Relaxed structures from a DFT study of one V atom on free-standing monolayer 1H-MoSe2 with one Se vacancy in the upper face

They can include metastable forms and reference structures, such as a clean host or a free molecule. Learned potentials proposed many of the starting structures, and made any amorphous part.

A slab (Mo27Se53V, net moment 3 μB), relaxed in r2SCAN+rVV10:
81
Lattice="14.8664 8.5831 0 -14.8664 8.5831 0 0 0 17" pbc="T T F"
Se 2.206 3.159 6.24
Se -0.035 0.039 7.125
Se -1.637 2.888 7.205
Se -4.963 2.876 7.349
Se 6.614 5.73 7.327
Se 9.923 5.731 7.333
Se 3.283 5.82 7.276
Se 8.268 8.59 7.344
Se 11.558 8.612 7.283
Se -9.828 11.375 7.266
Se -6.59 11.438 7.343
Se -1.625 14.3 7.293
Se 1.675 14.263 7.332
Se 4.989 14.252 7.349
Se -6.604 5.718 7.371
Se -3.313 5.757 7.395
Se -0.089 5.798 7.367
Se -11.606 8.507 7.393
Se -8.252 8.547 7.352
Se -4.957 8.589 7.377
Se -1.681 8.63 7.381
Se 1.624 8.616 7.366
Se 4.954 8.597 7.351
Se -0.009 11.447 7.367
Se 3.297 11.435 7.367
Se 6.61 11.423 7.361
Se -3.307 11.458 7.359
V 0.837 2.27 7.771
Mo 3.293 3.792 8.755
Mo -1.617 0.964 8.866
Mo 0.034 15.332 8.905
Mo -3.307 3.799 9.009
Mo -8.264 6.648 9.027
Mo -4.973 6.682 9.04
Mo 1.618 6.68 8.986
Mo 4.942 6.67 8.98
Mo 8.27 6.682 8.991
Mo 11.612 6.708 8.954
Mo -9.915 9.515 8.979
Mo -6.617 9.538 9.014
Mo 3.301 9.537 9.02
Mo 6.618 9.519 9.015
Mo 9.937 9.543 8.992
Mo -3.321 9.576 9.041
Mo -0.025 9.561 9.04
Mo -8.266 12.392 8.973
Mo -4.955 12.418 9.005
Mo -1.651 12.425 9.006
Mo 1.638 12.395 9.021
Mo 4.967 12.366 9.026
Mo 8.253 12.387 9.019
Mo 3.36 15.167 9.025
Mo -0.314 3.981 9.087
Mo -1.686 6.76 9.066
Mo -13.32 8.94 9.141
Se 1.512 2.678 10.181
Se 4.855 2.878 10.549
Se 3.265 5.605 10.549
Se 6.598 5.713 10.636
Se 9.951 5.761 10.634
Se 11.684 8.596 10.6
Se -1.579 14.411 10.615
Se 1.61 14.37 10.648
Se -1.717 2.773 10.711
Se -6.615 5.708 10.691
Se -3.321 5.715 10.687
Se 4.951 8.55 10.664
Se -8.276 8.587 10.662
Se -4.979 8.602 10.69
Se 1.652 8.574 10.666
Se 8.293 8.573 10.66
Se -1.682 8.652 10.723
Se 3.292 11.439 10.684
Se 6.615 11.41 10.683
Se 9.911 11.437 10.665
Se -6.63 11.464 10.654
Se -3.311 11.502 10.682
Se -0.017 11.474 10.688
Se 4.985 14.246 10.702
Se -0.013 5.826 10.756
Se -11.505 8.48 10.76

A slab (Mo27Se53V, net moment 3 μB), relaxed in r2SCAN+rVV10:
81
Lattice="14.8664 8.5831 0 -14.8664 8.5831 0 0 0 17" pbc="T T F"
Se -2.268 2.737 6.508
Se 2.266 2.737 6.508
Se -0.001 0.168 6.739
Se -11.433 8.541 6.91
Se 11.431 8.541 6.909
Se -1.623 14.342 6.941
Se 1.621 14.342 6.941
V -0.001 2.827 6.959
Se -3.334 5.734 7.044
Se 3.332 5.734 7.044
Se 9.883 5.705 7.027
Se -8.2 8.577 7.048
Se 8.198 8.577 7.048
Se -3.284 11.447 7.036
Se -0.001 11.433 7.011
Se 3.282 11.447 7.036
Se 4.981 14.288 7.027
Se -0.001 5.455 7.149
Se -6.621 5.726 7.074
Se 6.618 5.726 7.074
Se -1.645 8.536 7.061
Se 1.643 8.535 7.061
Se -4.943 8.585 7.071
Se 4.941 8.585 7.071
Se -6.562 11.437 7.072
Se 6.56 11.437 7.072
Se -9.742 11.459 7.056
Se 9.74 11.458 7.056
Mo -1.738 1.013 8.387
Mo 1.735 1.013 8.388
Mo -0.001 15.473 8.502
Mo -3.379 3.787 8.638
Mo 3.377 3.787 8.639
Mo -11.584 6.692 8.61
Mo 11.582 6.692 8.609
Mo -1.62 12.447 8.65
Mo 1.618 12.447 8.65
Mo -1.664 6.614 8.718
Mo 1.662 6.614 8.718
Mo -8.265 6.686 8.716
Mo -4.96 6.673 8.727
Mo 4.958 6.673 8.727
Mo 8.263 6.686 8.716
Mo -9.874 9.525 8.669
Mo -6.584 9.537 8.736
Mo -3.281 9.545 8.709
Mo -0.001 9.531 8.695
Mo 3.279 9.545 8.709
Mo 6.582 9.537 8.736
Mo 9.872 9.525 8.669
Mo -8.186 12.408 8.744
Mo -4.919 12.405 8.709
Mo 4.917 12.405 8.709
Mo 8.184 12.408 8.744
Mo -0.001 3.731 9.035
Se -11.67 8.6 10.222
Se 11.668 8.6 10.222
Se -1.556 14.47 10.232
Se 1.555 14.47 10.232
Se -1.76 2.686 10.321
Se 1.758 2.686 10.321
Se -9.877 11.428 10.344
Se 9.875 11.428 10.343
Se -3.238 11.487 10.347
Se -0.001 11.484 10.323
Se 3.236 11.487 10.347
Se -4.891 14.34 10.332
Se 4.889 14.34 10.333
Se -6.629 5.739 10.394
Se -3.313 5.664 10.354
Se 3.311 5.664 10.354
Se 6.627 5.739 10.394
Se -8.271 8.588 10.376
Se -4.923 8.588 10.383
Se -1.644 8.566 10.354
Se 1.642 8.566 10.354
Se 4.921 8.588 10.383
Se 8.268 8.588 10.376
Se -6.546 11.45 10.398
Se 6.544 11.45 10.398
Se -0.001 5.801 10.493
